Relaxed crystal structures

Nd3B2N4 (Immm), relaxed in PBEsol:
{"group": "Immm", "cell": {"a": 3.509, "b": 6.249, "c": 10.768}, "sites": [["Nd", "2a", 0, 0, 0], ["Nd", "4j", 0.5, 0, 0.2984], ["B", "4h", 0, 0.1437, 0.5], ["N", "8l", 0, 0.2572, 0.3806]]}
